Relaxed structures: amorphous Ti74La26 oxide

A learned potential made each cell by melting and quenching, and DFT then relaxed it at 0 K.

A cell of the glass, with its volume free (La10O67Ti26), relaxed in r2SCAN+rVV10:
103
Lattice="10.9147 0 0 0 10.9147 0 0 0 10.9147" pbc="T T T"
O 4.001 6.095 0.087
O 5.641 1.726 0.279
Ti 7.321 2.791 0.359
La 1.797 10.603 0.47
O 5.715 4.172 0.676
O 9.202 8.136 0.652
O 0.705 1.889 0.849
O 2.134 8.322 1.072
Ti 9.926 1.434 1.233
La 5.762 10.414 1.298
O 10.231 10.531 1.454
O 7.728 1.279 1.617
Ti 4.696 2.762 1.63
O 10.022 5.49 1.572
O 7.226 6.545 1.632
O 3.585 1.199 1.72
O 8.009 3.822 1.777
O 3.32 3.907 1.892
La 4.738 5.851 2.341
Ti 9.394 9.105 2.431
O 7.657 9.47 2.442
La 1.022 4.199 2.495
Ti 8.705 5.468 2.626
Ti 1.925 8.431 2.838
O 9.829 2.213 2.93
O 5.184 8.184 2.933
O 1.908 10.426 2.86
O 5.86 2.768 3.045
Ti 7.827 2.302 3.197
O 2.401 6.51 3.233
O 0.208 8.299 3.157
O 8.832 7.44 3.406
Ti 2.989 0.935 3.536
Ti 6.965 7.697 3.458
O 1.693 2.173 3.623
O 4.748 10.722 3.564
O 6.631 6.067 4.02
O 10.027 5.339 4.151
O 7.996 3.802 4.385
O 9.547 9.903 4.393
O 7.838 1.049 4.535
O 2.941 8.796 4.466
Ti 4.779 9.313 4.611
O 4.189 5.142 4.661
La 0.031 0.95 4.828
O 4.08 1.972 4.92
O 6.673 9.011 4.907
Ti 2.842 6.285 5.023
O 1.641 4.919 5.421
La 10.354 7.704 5.435
Ti 7.964 10.279 5.388
O 2.244 0.277 5.545
La 5.836 3.816 5.479
Ti 9.28 4.443 5.576
O 4.324 7.498 5.885
O 10.529 3.207 5.959
O 1.732 7.386 6.182
O 4.373 10.246 6.285
Ti 2.527 9.086 6.377
Ti 3.64 1.217 6.459
O 8.587 8.874 6.675
O 9.466 5.949 6.795
O 0.761 9.502 6.827
Ti 1.208 3.964 6.926
O 6.537 6.059 6.938
O 7.501 0.109 7.022
O 10.148 0.671 7.006
O 7.953 3.986 7.009
O 2.41 2.652 7.13
O 5.377 2.176 7.181
Ti 5.197 7.143 7.417
Ti 8.056 5.627 8.048
O 5.964 8.699 8.126
O 3.25 8.778 8.097
Ti 7.688 9.553 8.125
Ti 0.061 10.499 8.232
La 8.917 2.218 8.27
O 1.516 5.184 8.303
O 4.195 6.042 8.442
O 0.079 3.3 8.529
O 3.757 0.794 8.609
Ti 4.581 10.031 8.865
Ti 5.434 1.899 8.97
O 8.442 7.608 9.044
O 9.255 10.075 9.122
O 6.194 0.092 9.203
O 0.989 0.73 9.191
O 6.92 2.95 9.397
O 9.001 4.803 9.386
O 4.282 3.403 9.472
Ti 10.876 4.933 9.546
O 6.651 5.938 9.633
La 2.087 2.691 9.711
O 10.91 6.789 9.665
La 2.361 7.227 9.692
O 0.684 9.181 9.686
Ti 9.963 8.33 9.944
Ti 5.027 5.062 9.971
O 3.988 9.795 10.52
O 9.056 2.184 10.65
Ti 7.455 7.243 10.829
O 1.023 4.479 10.904
O 6.45 8.6 10.86

A cell of the glass, with its volume free (La10O67Ti26), relaxed in r2SCAN+rVV10:
103
Lattice="10.8801 0 0 0 10.8801 0 0 0 10.8801" pbc="T T T"
Ti 9.179 4.637 0.019
Ti 4.739 7.478 0.185
O 5.783 8.896 0.349
O 10.535 3.283 0.439
O 7.867 3.37 0.441
O 3.401 10.169 0.418
O 8.853 9.436 0.548
Ti 5.123 10.819 0.624
Ti 3.855 3.562 0.813
O 0.804 9.337 0.755
Ti 9.107 1.961 0.97
O 2.356 4.847 0.972
La 1.816 0.982 1.116
O 4.388 1.77 1.227
O 5.639 6.242 1.159
O 10.492 0.748 1.486
La 7.735 7.299 1.703
Ti 2.427 8.487 1.688
Ti 10.187 9.784 1.752
O 9.06 5.062 2.178
O 4.053 7.733 2.22
O 4.713 4.21 2.342
O 1.434 7.145 2.297
O 8.073 1.534 2.406
O 5.595 10.685 2.415
O 9.827 8.054 2.525
Ti 1.707 5.36 2.741
O 1.918 3.144 2.801
O 2.361 10.034 2.891
Ti 4.889 6.028 2.963
La 5.895 2.304 3.164
O 6.704 5.957 3.414
O 9.905 10.25 3.564
O 10.119 2.918 3.81
O 3.089 5.74 3.791
Ti 9.258 4.622 3.865
O 7.421 8.599 3.901
O 0.364 5.073 3.983
Ti 5.983 9.845 3.969
Ti 1.046 2.93 4.315
Ti 9.597 8.566 4.3
Ti 2.677 10.797 4.526
O 1.192 1.099 4.605
O 3.91 1.426 4.589
O 7.689 3.494 4.555
O 8.941 6.595 4.696
O 5.061 7.101 4.723
La 8.949 1.174 4.828
O 6.667 0.337 4.852
O 4.44 9.668 4.928
O 5.056 3.777 5.124
Ti 6.839 6.968 5.064
O 0.199 7.868 5.109
La 2.893 7.453 5.682
O 2.113 3.54 5.806
O 2.063 9.663 5.762
Ti 3.911 2.614 6.038
O 9.344 9.792 5.966
Ti 10.33 6.459 6.117
Ti 6.632 3.725 6.175
O 9.828 4.594 6.199
O 7.064 5.569 6.195
O 6.963 8.28 6.594
O 10.382 1.855 6.756
O 1.154 6.097 6.764
O 5.55 2.117 6.862
O 3.036 1.019 7.089
O 7.985 2.745 7.119
O 3.655 5.714 7.112
La 5.197 10.612 7.086
La 0.629 10.73 7.276
Ti 1.975 4.601 7.432
Ti 8.339 9.282 7.424
Ti 9.734 3.367 7.521
O 9.508 7.299 7.495
O 3.468 3.331 7.938
O 5.996 4.406 8.042
O 7.368 10.773 8.046
O 3.956 9.133 8.37
O 0.625 3.73 8.464
La 7.373 6.357 8.471
O 1.292 8.676 8.564
Ti 4.383 5.087 8.693
O 9.743 9.981 8.687
Ti 3.1 1.671 8.877
O 8.849 4.246 9.061
O 7.879 8.548 9.211
La 6.792 2.471 9.286
O 2.471 5.208 9.263
O 1.884 0.3 9.395
O 4.642 0.987 9.37
O 5.136 6.625 9.407
Ti 2.665 9.331 9.523
La 10.407 7.898 9.83
Ti 8.138 10.363 9.893
O 8.928 1.196 10.148
O 4.869 3.954 10.316
Ti 1.205 4.335 10.328
O 2.428 2.693 10.479
O 0.019 5.672 10.541
O 8.437 6.337 10.635
O 6.687 0.386 10.694
O 2.871 7.818 10.767
